Relaxed structures from a DFT study of a vacancy of O at the head-to-tail 90° domain wall on (101) in tetragonal PbTiO3

They can include metastable forms and reference structures, such as a clean host or a free molecule. Learned potentials proposed many of the starting structures, and made any amorphous part.

The defect with the wall at one place (O155Pb52Ti52, charge +2), relaxed in r2SCAN+rVV10:
259
Lattice="5.7218 7.7498 0 -5.7218 7.7498 0 2.3966 -0.0001 37.0891" pbc="T T T"
O 1.116 1.938 0.421
O 1.116 5.813 0.421
O 1.116 9.688 0.421
O 1.116 13.563 0.421
O -1.737 5.813 0.48
O 3.985 5.813 0.48
O -1.737 9.688 0.48
O 3.984 9.688 0.48
O -0.285 3.876 1.848
O -0.284 7.751 1.848
O 5.438 7.751 1.848
O -0.285 11.626 1.848
Ti -0.476 1.938 2.095
Ti -0.476 5.813 2.095
Ti -0.476 9.688 2.095
Ti -0.476 13.563 2.095
Pb 2.286 3.876 2.217
Pb -3.435 7.751 2.216
Pb 2.286 7.75 2.217
Pb 2.286 11.625 2.217
O 1.065 1.939 3.282
O -1.793 5.813 3.297
O 1.065 5.812 3.282
O 3.929 5.814 3.297
O -1.793 9.688 3.297
O 1.065 9.689 3.282
O 3.929 9.687 3.297
O 1.065 13.562 3.282
O 2.389 3.876 4.702
O -3.333 7.75 4.7
O 2.387 7.75 4.7
O 2.389 11.625 4.701
Pb -0.85 3.874 5.044
Ti -3.592 5.813 4.95
Ti 2.129 5.813 4.952
Pb -0.849 7.75 5.043
Pb 4.871 7.75 5.045
Ti -3.592 9.688 4.951
Ti 2.13 9.688 4.952
Pb -0.85 11.627 5.044
O 0.832 1.938 6.147
O -2.023 5.814 6.136
O 0.83 5.812 6.146
O 3.697 5.815 6.139
O -2.023 9.687 6.137
O 0.83 9.689 6.146
O 3.697 9.686 6.139
O 0.832 13.563 6.147
O -0.704 3.874 7.563
O -0.701 7.75 7.566
O 5.02 7.75 7.567
O -0.704 11.626 7.563
Ti -0.971 5.812 7.791
Ti 4.749 5.813 7.795
Ti -0.971 9.688 7.791
Ti 4.749 9.688 7.795
Pb 1.766 3.872 7.898
Pb -3.956 7.75 7.898
Pb 1.768 7.75 7.898
Pb 1.766 11.628 7.898
O 0.608 1.942 8.992
O -2.26 5.813 9
O 0.609 5.809 8.989
O 3.46 5.814 9.004
O -2.26 9.688 9
O 0.609 9.692 8.989
O 3.46 9.687 9.004
O 0.608 13.559 8.992
O 1.934 3.875 10.423
O -3.793 7.75 10.41
O 1.927 7.75 10.409
O 1.934 11.626 10.423
Ti 1.656 1.936 10.646
Ti 1.657 5.812 10.639
Ti 1.657 9.689 10.639
Ti 1.656 13.565 10.646
Pb -1.325 3.878 10.72
Pb -1.329 7.75 10.713
Pb 4.395 7.75 10.73
Pb -1.325 11.623 10.72
O -2.475 5.821 11.833
O 0.367 5.812 11.849
O 3.245 5.827 11.84
O -2.475 9.679 11.833
O 0.367 9.689 11.849
O 3.245 9.674 11.84
O 0.371 1.933 11.86
O 0.371 13.568 11.86
O -1.146 3.873 13.242
O -1.146 11.627 13.242
O -1.134 7.75 13.273
O 4.593 7.75 13.303
Ti -1.397 5.815 13.458
Ti 4.316 5.8 13.465
Ti -1.397 9.686 13.458
Ti 4.316 9.701 13.465
Pb 1.327 3.867 13.588
Pb -4.401 7.75 13.603
Pb 1.316 7.75 13.556
Pb 1.327 11.634 13.588
O 0.179 1.976 14.689
O -2.669 5.78 14.698
O 0.177 5.777 14.674
O 3.044 5.798 14.707
O -2.669 9.72 14.698
O 0.177 9.724 14.674
O 3.044 9.703 14.707
O 0.179 13.525 14.689
O 1.472 7.75 16.005
O -4.274 7.75 16.091
O 1.512 3.895 16.177
Pb 3.946 7.75 16.232
O 1.512 11.606 16.177
Pb -1.787 3.989 16.329
Ti 1.22 5.831 16.331
Ti 1.219 9.67 16.331
Pb -1.787 11.511 16.329
Ti 1.158 1.932 16.38
Pb -1.804 7.75 16.409
Ti 1.159 13.569 16.38
O -0.16 1.88 17.55
O -2.951 5.833 17.516
O -0.088 5.836 17.512
O -2.951 9.667 17.516
O -0.089 9.665 17.512
O -0.16 13.62 17.55
O 2.806 6.035 17.587
O 2.806 9.466 17.587
O 4.013 3.825 18.947
O -1.694 7.75 18.944
O 4.013 11.676 18.947
Ti 3.795 5.595 19.162
Ti -1.932 5.875 19.229
Ti -1.932 9.625 19.229
Ti 3.795 9.906 19.162
Pb 0.865 3.941 19.317
Pb 0.849 7.75 19.291
Pb 6.668 7.75 19.322
Pb 0.865 11.56 19.317
O -0.38 5.824 20.336
O 2.432 5.774 20.34
O 5.225 6.059 20.265
O 5.225 9.441 20.265
O -0.381 9.677 20.337
O 2.432 9.727 20.34
O 2.436 1.923 20.386
O 2.436 13.578 20.386
O 0.892 3.837 21.699
O 0.892 11.664 21.699
O 0.991 7.75 21.767
O 6.769 7.75 21.775
Ti 0.956 5.816 22.035
Ti 0.956 9.686 22.035
Ti 0.986 1.925 22.061
Pb 3.831 7.751 22.144
Ti 0.986 13.576 22.061
Pb 3.833 3.884 22.217
Pb -1.892 7.75 22.217
Pb 3.833 11.617 22.217
O 2.384 1.974 23.207
O -0.479 5.815 23.211
O 2.377 5.755 23.171
O 5.234 5.84 23.197
O -0.479 9.686 23.211
O 2.378 9.746 23.171
O 5.235 9.661 23.197
O 2.384 13.527 23.207
O 3.902 3.879 24.611
O -1.849 7.751 24.607
O 3.845 7.751 24.588
O 3.902 11.623 24.61
Ti -1.64 5.81 24.921
Ti 4.08 5.823 24.903
Ti -1.64 9.691 24.921
Ti 4.08 9.679 24.903
Pb 1.312 3.884 25.046
Pb 1.315 7.751 25.039
Pb 1.312 11.617 25.046
Pb 7.029 7.751 25.062
O 2.557 1.944 26.074
O -0.304 5.817 26.072
O 2.548 5.809 26.06
O 5.413 5.835 26.059
O -0.304 9.684 26.072
O 2.548 9.692 26.06
O 5.413 9.666 26.059
O 2.557 13.557 26.074
O 1.245 3.874 27.489
O 1.253 7.751 27.483
O 6.98 7.751 27.491
O 1.245 11.627 27.489
Ti 1.495 1.94 27.787
Ti 1.49 5.814 27.78
Ti 1.489 9.687 27.78
Ti 1.494 13.561 27.787
Pb 4.461 3.879 27.918
Pb -1.259 7.751 27.918
Pb 4.46 7.751 27.917
Pb 4.461 11.622 27.918
O -0.059 5.815 28.941
O 2.81 5.813 28.941
O 5.663 5.816 28.942
O -0.059 9.686 28.941
O 2.81 9.688 28.941
O 5.663 9.686 28.942
O 2.812 1.942 28.95
O 2.812 13.559 28.95
O 4.371 3.877 30.368
O -1.353 7.751 30.37
O 4.369 7.751 30.37
O 4.371 11.624 30.368
Ti -1.104 5.813 30.653
Ti 4.619 5.814 30.654
Ti -1.104 9.688 30.652
Ti 4.619 9.687 30.654
Pb 1.872 3.877 30.778
Pb 1.872 7.751 30.777
Pb 7.595 7.75 30.78
Pb 1.873 11.624 30.778
O 3.061 1.94 31.817
O 0.213 5.813 31.819
O 3.06 5.812 31.815
O 5.936 5.813 31.82
O 0.213 9.688 31.819
O 3.06 9.689 31.815
O 5.936 9.688 31.82
O 3.061 13.561 31.817
O 1.76 3.876 33.243
O 1.76 7.75 33.241
O 7.483 7.75 33.242
O 1.76 11.625 33.243
Ti 2.001 1.939 33.517
Ti 2.001 5.813 33.516
Ti 2.001 9.688 33.516
Ti 2.001 13.563 33.517
Pb 4.986 3.875 33.629
Pb -0.736 7.75 33.628
Pb 4.986 7.75 33.63
Pb 4.986 11.626 33.629
O 3.318 1.938 34.696
O 0.442 5.814 34.679
O 3.318 5.813 34.696
O 6.164 5.813 34.68
O 0.442 9.687 34.679
O 3.318 9.688 34.696
O 6.164 9.688 34.68
O 3.318 13.562 34.696
O 4.842 3.876 36.092
O -0.88 7.75 36.092
O 4.842 7.75 36.093
O 4.843 11.625 36.092
Ti -0.698 5.813 36.372
Ti 5.024 5.813 36.372
Ti -0.698 9.688 36.372
Ti 5.024 9.688 36.372
Pb 2.283 3.876 36.452
Pb 2.283 7.75 36.452
Pb 8.005 7.75 36.452
Pb 2.283 11.625 36.452

The defect with the wall at one place (O155Pb52Ti52, charge +2), relaxed in r2SCAN+rVV10:
259
Lattice="5.7218 7.7498 0 -5.7218 7.7498 0 2.1353 -0.0001 37.0891" pbc="T T T"
O 1.108 1.938 0.42
O 1.108 5.813 0.42
O 1.108 9.688 0.42
O 1.108 13.563 0.42
O -1.745 5.813 0.478
O 3.977 5.813 0.479
O -1.745 9.688 0.478
O 3.977 9.688 0.479
O -0.292 3.876 1.846
O -0.292 7.751 1.847
O 5.43 7.751 1.847
O -0.292 11.626 1.846
Ti -0.484 1.938 2.093
Ti -0.484 5.813 2.093
Ti -0.484 9.688 2.093
Ti -0.484 13.563 2.093
Pb 2.277 3.876 2.215
Pb -3.444 7.751 2.214
Pb 2.277 7.751 2.215
Pb 2.277 11.625 2.215
O 1.057 1.939 3.281
O -1.801 5.813 3.296
O 1.057 5.813 3.281
O 3.921 5.814 3.296
O -1.801 9.688 3.296
O 1.057 9.689 3.281
O 3.921 9.688 3.296
O 1.057 13.562 3.281
O 2.381 3.876 4.7
O -3.341 7.751 4.699
O 2.379 7.751 4.699
O 2.381 11.625 4.7
Ti -3.6 5.813 4.949
Ti 2.121 5.813 4.95
Ti -3.6 9.688 4.949
Ti 2.121 9.688 4.95
Pb -0.858 3.874 5.041
Pb -0.858 7.751 5.04
Pb 4.863 7.75 5.043
Pb -0.858 11.627 5.041
O 0.824 1.938 6.146
O -2.031 5.814 6.135
O 0.822 5.812 6.145
O 3.69 5.815 6.137
O -2.031 9.687 6.135
O 0.822 9.689 6.145
O 3.69 9.686 6.137
O 0.824 13.563 6.146
O -0.712 3.874 7.561
O -0.709 7.75 7.564
O 5.012 7.75 7.566
O -0.712 11.627 7.561
Ti -0.982 1.938 7.793
Ti -0.98 5.813 7.788
Ti 4.74 5.813 7.793
Ti -0.98 9.688 7.788
Pb 1.757 3.872 7.896
Pb -3.965 7.75 7.897
Pb 1.759 7.75 7.896
Pb 1.757 11.629 7.896
O 0.598 1.941 8.993
O -2.269 5.813 8.998
O 0.6 5.809 8.988
O 3.45 5.814 9.001
O -2.269 9.688 8.998
O 0.6 9.692 8.988
O 3.45 9.687 9.001
O 0.598 13.56 8.993
O 1.924 3.875 10.422
O -3.802 7.75 10.411
O 1.918 7.75 10.409
O 1.924 11.626 10.421
Ti 1.645 1.936 10.646
Ti 1.646 5.812 10.637
Ti 1.647 9.689 10.637
Ti 1.645 13.565 10.646
Pb -1.335 3.879 10.717
Pb -1.339 7.75 10.71
Pb 4.384 7.75 10.725
Pb -1.335 11.621 10.717
O -2.483 5.821 11.829
O 0.358 5.811 11.849
O 3.237 5.826 11.835
O -2.483 9.68 11.829
O 0.358 9.69 11.849
O 3.237 9.675 11.835
O 0.362 1.932 11.863
O 0.362 13.569 11.863
O -1.157 3.873 13.242
O -1.157 11.628 13.242
O -1.146 7.75 13.271
O 4.578 7.75 13.301
Ti -1.408 5.815 13.456
Ti 4.302 5.8 13.46
Ti -1.408 9.686 13.456
Ti 4.302 9.701 13.46
Pb 1.312 3.866 13.591
Pb -4.414 7.75 13.604
Pb 1.303 7.75 13.557
Pb 1.312 11.635 13.591
O 0.159 1.972 14.699
O -2.684 5.783 14.692
O 0.162 5.777 14.676
O 3.024 5.795 14.697
O -2.684 9.718 14.692
O 0.162 9.724 14.676
O 3.024 9.706 14.696
O 0.16 13.529 14.699
O 1.46 7.751 16.009
O -4.288 7.75 16.095
O 1.493 3.886 16.177
Pb 3.931 7.75 16.219
O 1.493 11.615 16.177
Pb -1.804 3.988 16.32
Ti 1.211 5.829 16.335
Ti 1.211 9.672 16.335
Pb -1.803 11.512 16.32
Ti 1.14 1.927 16.387
Pb -1.806 7.75 16.399
Ti 1.14 13.573 16.386
O -2.959 5.839 17.508
O -0.095 5.836 17.517
O -2.959 9.662 17.508
O -0.095 9.665 17.517
O -0.173 1.862 17.572
O 2.808 6.014 17.564
O 2.808 9.487 17.563
O -0.173 13.638 17.572
O -1.706 3.93 18.937
O -1.684 7.75 18.936
O -1.707 11.571 18.937
Ti 3.834 5.595 19.137
Ti 3.835 9.906 19.137
Ti -1.929 5.878 19.208
Ti -1.929 9.623 19.208
Pb 0.886 3.955 19.331
Pb 0.869 7.75 19.307
Pb 6.685 7.75 19.341
Pb 0.886 11.545 19.331
O -0.373 5.821 20.345
O 2.474 5.8 20.296
O 5.266 6.006 20.299
O 5.267 9.496 20.299
O -0.373 9.68 20.345
O 2.474 9.701 20.295
O 2.448 1.911 20.359
O 2.448 13.591 20.359
O 0.86 3.849 21.71
O 0.859 11.652 21.71
O 0.922 7.751 21.78
O 6.695 7.751 21.785
Ti 0.746 1.927 22.065
Ti 0.731 5.818 22.07
Ti 0.731 9.683 22.07
Ti 0.746 13.574 22.065
Pb 3.51 3.875 22.203
Pb -2.214 7.751 22.212
Pb 3.516 7.751 22.151
Pb 3.51 11.626 22.203
O 2.23 1.965 23.196
O -0.63 5.811 23.246
O 2.24 5.768 23.17
O 5.084 5.827 23.223
O -0.63 9.69 23.246
O 2.24 9.734 23.169
O 5.084 9.674 23.223
O 2.23 13.536 23.196
O 3.669 3.877 24.618
O -2.077 7.75 24.617
O 3.625 7.751 24.583
O 3.669 11.624 24.618
Ti -1.906 5.811 24.921
Ti 3.813 5.817 24.9
Ti -1.906 9.69 24.922
Ti 3.813 9.684 24.9
Pb 1.036 3.873 25.053
Pb 1.041 7.751 25.054
Pb 6.755 7.751 25.059
Pb 1.036 11.628 25.053
O 2.3 1.943 26.075
O -0.561 5.817 26.08
O 2.296 5.813 26.062
O 5.157 5.831 26.061
O -0.561 9.684 26.08
O 2.296 9.688 26.062
O 5.157 9.67 26.061
O 2.3 13.558 26.075
O 0.981 3.874 27.484
O 0.987 7.751 27.484
O 6.713 7.75 27.488
O 0.981 11.627 27.484
Ti 1.223 1.938 27.786
Ti 1.219 5.812 27.78
Ti 1.219 9.689 27.78
Ti 1.223 13.563 27.786
Pb 4.191 3.878 27.912
Pb -1.529 7.75 27.913
Pb 4.19 7.75 27.91
Pb 4.191 11.623 27.912
O 2.542 1.941 28.949
O -0.325 5.813 28.942
O 2.54 5.812 28.941
O 5.395 5.814 28.94
O -0.325 9.688 28.942
O 2.54 9.69 28.941
O 5.395 9.687 28.94
O 2.542 13.56 28.949
O 4.101 3.877 30.367
O -1.622 7.75 30.37
O 4.098 7.751 30.367
O 4.101 11.625 30.367
Ti -1.373 5.813 30.651
Ti 4.349 5.814 30.651
Ti -1.373 9.688 30.651
Ti 4.349 9.687 30.652
Pb 1.603 3.877 30.776
Pb 1.603 7.75 30.775
Pb 7.326 7.75 30.778
Pb 1.603 11.624 30.776
O 2.791 1.939 31.815
O -0.057 5.813 31.819
O 2.79 5.813 31.814
O 5.665 5.814 31.819
O -0.057 9.688 31.819
O 2.79 9.688 31.814
O 5.665 9.687 31.819
O 2.791 13.562 31.816
O 1.49 3.876 33.242
O 1.49 7.75 33.241
O 7.213 7.75 33.242
O 1.49 11.625 33.242
Ti 1.732 1.938 33.515
Ti 1.731 5.813 33.515
Ti 1.731 9.688 33.515
Ti 1.732 13.563 33.515
Pb 4.717 3.876 33.627
Pb -1.005 7.75 33.626
Pb 4.717 7.75 33.627
Pb 4.717 11.626 33.627
O 3.048 1.938 34.695
O 0.173 5.813 34.679
O 3.048 5.813 34.694
O 5.895 5.813 34.679
O 0.173 9.688 34.679
O 3.048 9.688 34.694
O 5.895 9.688 34.679
O 3.048 13.563 34.695
O 4.573 3.876 36.091
O -1.15 7.75 36.091
O 4.572 7.75 36.091
O 4.573 11.625 36.091
Pb 2.014 3.876 36.45
Ti -0.967 5.813 36.37
Ti 4.755 5.813 36.37
Pb 2.014 7.751 36.45
Pb 7.736 7.75 36.45
Ti -0.967 9.688 36.37
Ti 4.755 9.688 36.37
Pb 2.014 11.625 36.45

The defect with the wall at one place (O155Pb52Ti52, charge +2), relaxed in r2SCAN+rVV10:
259
Lattice="5.7218 7.7498 0 -5.7218 7.7498 0 2.6089 -0.0001 37.0891" pbc="T T T"
O 1.316 1.938 0.423
O 1.316 5.813 0.423
O 1.316 9.688 0.423
O 1.316 13.563 0.423
O -1.538 5.813 0.482
O 4.184 5.813 0.482
O -1.538 9.688 0.482
O 4.184 9.688 0.482
O -0.084 3.876 1.849
O -0.083 7.751 1.849
O 5.639 7.751 1.849
O -0.084 11.626 1.849
Ti -0.275 1.938 2.092
Ti -0.275 5.813 2.092
Ti -0.275 9.688 2.092
Ti -0.275 13.563 2.092
Pb 2.488 3.876 2.211
Pb -3.234 7.75 2.211
Pb 2.488 7.75 2.212
Pb 2.488 11.625 2.211
O 1.267 1.939 3.281
O -1.591 5.813 3.296
O 1.266 5.813 3.281
O 4.131 5.814 3.297
O -1.591 9.688 3.296
O 1.266 9.688 3.281
O 4.131 9.687 3.297
O 1.267 13.562 3.281
O 2.592 3.876 4.7
O -3.131 7.751 4.699
O 2.59 7.751 4.699
O 2.592 11.625 4.7
Ti -3.391 5.813 4.945
Ti 2.33 5.813 4.946
Ti -3.391 9.688 4.945
Ti 2.33 9.688 4.946
Pb -0.649 3.874 5.035
Pb -0.649 7.75 5.034
Pb 5.072 7.75 5.037
Pb -0.649 11.627 5.035
O 1.034 1.938 6.145
O -1.821 5.814 6.133
O 1.032 5.812 6.144
O 3.899 5.815 6.135
O -1.821 9.687 6.133
O 1.033 9.689 6.144
O 3.899 9.686 6.135
O 1.034 13.563 6.145
O -0.504 3.874 7.56
O -0.5 7.75 7.564
O 5.22 7.75 7.565
O -0.504 11.627 7.56
Ti -0.776 1.938 7.789
Ti -0.774 5.812 7.784
Ti -0.774 9.689 7.784
Ti -0.777 13.563 7.789
Pb 1.962 3.873 7.889
Pb -3.76 7.75 7.889
Pb 1.964 7.75 7.89
Pb 1.962 11.628 7.889
O 0.804 1.942 8.988
O -2.062 5.813 8.995
O 0.806 5.808 8.985
O 3.657 5.814 9
O -2.062 9.687 8.995
O 0.806 9.693 8.985
O 3.657 9.687 9
O 0.804 13.559 8.988
O 2.127 3.875 10.421
O -3.601 7.75 10.406
O 2.118 7.75 10.407
O 2.127 11.626 10.421
Ti 1.844 1.936 10.639
Ti 1.845 5.812 10.634
Ti 1.845 9.689 10.634
Ti 1.844 13.565 10.639
Pb -1.137 3.876 10.71
Pb -1.141 7.751 10.7
Pb 4.582 7.75 10.721
Pb -1.137 11.625 10.71
O -2.286 5.823 11.826
O 0.555 5.812 11.846
O 3.434 5.829 11.835
O -2.286 9.678 11.826
O 0.555 9.689 11.846
O 3.434 9.672 11.835
O 0.56 1.933 11.856
O 0.56 13.568 11.856
O -0.965 3.873 13.238
O -0.965 11.628 13.238
O -0.95 7.75 13.271
O 4.775 7.751 13.303
Ti -1.218 5.816 13.448
Ti -1.217 9.685 13.448
Ti 4.494 5.799 13.461
Pb 1.495 7.751 13.548
Ti 4.494 9.702 13.461
Pb 1.503 3.864 13.579
Pb -4.225 7.751 13.598
Pb 1.503 11.637 13.579
O 0.358 1.978 14.687
O -2.492 5.781 14.688
O 0.352 5.772 14.673
O 3.219 5.799 14.702
O -2.492 9.72 14.688
O 0.352 9.729 14.673
O 3.219 9.702 14.702
O 0.358 13.523 14.687
O 1.637 7.75 15.999
O -4.105 7.751 16.089
O 1.686 3.894 16.179
Pb 4.12 7.75 16.217
O 1.686 11.607 16.179
Pb -1.61 4.004 16.311
Ti 1.391 5.83 16.325
Ti 1.391 9.671 16.325
Pb -1.611 11.497 16.311
Ti 1.333 1.933 16.38
Pb -1.634 7.751 16.4
Ti 1.333 13.569 16.38
O 0.003 1.882 17.545
O -2.775 5.835 17.51
O 0.084 5.833 17.514
O -2.775 9.666 17.51
O 0.084 9.668 17.514
O 0.004 13.62 17.545
O 2.972 6.045 17.582
O 2.972 9.456 17.582
O -1.52 3.923 18.932
O -1.492 7.751 18.933
O -1.52 11.578 18.932
Ti 4.01 5.598 19.125
Ti 4.01 9.903 19.125
Ti -1.697 5.876 19.221
Ti -1.697 9.625 19.221
Pb 1.104 3.941 19.315
Pb 1.083 7.751 19.273
Pb 6.898 7.75 19.309
Pb 1.104 11.559 19.315
O 5.396 6.106 20.223
O 5.396 9.394 20.223
O -0.183 5.81 20.321
O 2.626 5.78 20.327
O -0.183 9.691 20.321
O 2.626 9.721 20.327
O 2.651 1.92 20.388
O 2.651 13.581 20.388
O 1.19 3.836 21.706
O 1.19 11.665 21.706
O 1.251 7.75 21.76
O 7.013 7.75 21.788
Ti 1.419 5.812 22.023
Ti 1.419 9.689 22.023
Ti 1.453 1.923 22.08
Pb 4.399 7.75 22.118
Ti 1.453 13.578 22.08
Pb 4.385 3.877 22.225
Pb -1.31 7.75 22.216
Pb 4.385 11.623 22.225
O 2.773 1.966 23.239
O -0.102 5.802 23.198
O 2.744 5.771 23.188
O 5.62 5.826 23.196
O -0.102 9.698 23.198
O 2.744 9.73 23.188
O 5.62 9.675 23.196
O 2.773 13.535 23.239
O 4.328 3.88 24.626
O -1.395 7.75 24.626
O 4.3 7.75 24.63
O 4.328 11.621 24.626
Ti -1.171 5.809 24.933
Ti 4.554 5.828 24.921
Ti -1.17 9.692 24.933
Ti 4.554 9.673 24.921
Pb 1.804 7.75 25.044
Pb 1.797 3.889 25.061
Pb -3.924 7.75 25.079
Pb 1.797 11.612 25.061
O 3.014 1.939 26.092
O 0.157 5.81 26.084
O 3.002 5.809 26.076
O 5.875 5.827 26.079
O 0.157 9.691 26.084
O 3.002 9.692 26.076
O 5.875 9.674 26.079
O 3.014 13.562 26.092
O 1.701 3.874 27.509
O 1.703 7.75 27.499
O 7.43 7.75 27.511
O 1.701 11.627 27.509
Ti 1.947 1.941 27.8
Ti 1.943 5.815 27.791
Ti 1.943 9.686 27.791
Ti 1.947 13.56 27.8
Pb -0.805 3.872 27.926
Pb -0.804 7.75 27.925
Pb 4.915 7.75 27.926
Pb -0.805 11.628 27.926
O 3.261 1.941 28.968
O 0.387 5.815 28.953
O 3.259 5.815 28.957
O 6.11 5.814 28.956
O 0.387 9.686 28.953
O 3.259 9.686 28.957
O 6.11 9.687 28.956
O 3.261 13.56 28.968
O 4.807 3.877 30.379
O -0.917 7.75 30.38
O 4.805 7.75 30.382
O 4.807 11.624 30.378
Ti -0.672 5.813 30.657
Ti 5.052 5.814 30.66
Ti -0.672 9.688 30.657
Ti 5.052 9.687 30.66
Pb 2.306 3.877 30.781
Pb -3.415 7.75 30.782
Pb 2.305 7.75 30.78
Pb 2.306 11.624 30.781
O 3.491 1.939 31.825
O 0.643 5.813 31.829
O 3.49 5.812 31.824
O 6.366 5.813 31.831
O 0.643 9.688 31.829
O 3.49 9.688 31.824
O 6.366 9.688 31.831
O 3.491 13.562 31.825
O 2.18 3.876 33.249
O 2.181 7.75 33.248
O 7.903 7.75 33.249
O 2.18 11.625 33.249
Ti 2.42 1.938 33.518
Ti 2.42 5.813 33.518
Ti 2.42 9.688 33.518
Ti 2.421 13.563 33.518
Pb -0.315 3.876 33.628
Pb -0.315 7.75 33.627
Pb 5.407 7.75 33.629
Pb -0.315 11.625 33.628
O 3.734 1.938 34.702
O 0.859 5.814 34.684
O 3.734 5.813 34.702
O 6.581 5.813 34.684
O 0.859 9.687 34.684
O 3.734 9.688 34.702
O 6.581 9.688 34.684
O 3.734 13.563 34.702
O 5.255 3.875 36.095
O -0.468 7.75 36.095
O 5.254 7.75 36.096
O 5.255 11.625 36.095
Pb 2.699 3.875 36.448
Ti -0.284 5.813 36.371
Ti 5.438 5.813 36.371
Pb -3.023 7.75 36.448
Pb 2.699 7.75 36.448
Ti -0.284 9.688 36.371
Ti 5.438 9.688 36.371
Pb 2.699 11.625 36.448
